Relaxed point defects in Ta3B2 (P4/mbm)

Each is one defect in a periodic cell, named by the atoms that it adds and removes. Nearby atoms may have rearranged, and its site needn't be the most stable one. Unless it was free, the lattice is the bulk crystal's, which may come from another functional.

One interstitial H atom (B16HTa24), relaxed in r2SCAN with the lattice free:
41
Lattice="-6.1892 -6.1892 0 -12.3789 0.0006 0 30.9473 -0.0016 -6.5944" pbc="T T T"
Ta 8.194 -5.101 -4.951
Ta 14.387 -5.095 -4.951
Ta 11.284 -4.188 -4.951
Ta 17.476 -4.192 -4.951
Ta 13.468 -2.009 -4.951
Ta 19.681 -2.033 -4.951
Ta 10.38 -1.097 -4.951
Ta 16.541 -1.103 -4.951
H 18.383 -0.637 -4.951
B 3.771 -5.521 -3.302
B 9.959 -5.52 -3.3
B 0.675 -3.769 -3.299
B 6.866 -3.777 -3.298
Ta 3.094 -3.099 -3.304
Ta 9.29 -3.1 -3.303
B 5.514 -2.444 -3.285
B 11.707 -2.425 -3.302
B 8.615 -0.678 -3.301
B 14.8 -0.679 -3.302
Ta 12.382 -0.003 -3.304
Ta 0.007 -6.182 -3.249
Ta -4.181 -5.097 -1.658
Ta -7.284 -4.189 -1.656
Ta -1.095 -4.189 -1.65
Ta -5.091 -2.007 -1.653
Ta 1.098 -2.008 -1.654
Ta -2.001 -1.099 -1.655
Ta 4.188 -1.099 -1.652
Ta 2.008 -5.097 -1.649
Ta -6.183 -6.182 -0.058
B -14.797 -5.52 -0.005
B -8.61 -5.52 -0.007
B -11.702 -3.776 -0.008
B -5.514 -3.768 -0.008
Ta -9.279 -3.099 -0.004
Ta -3.096 -3.099 -0.002
B -13.055 -2.443 -0.022
B -6.861 -2.424 -0.004
B -9.953 -0.677 -0.006
B -3.769 -0.678 -0.005
Ta -6.187 -0.002 -0.002
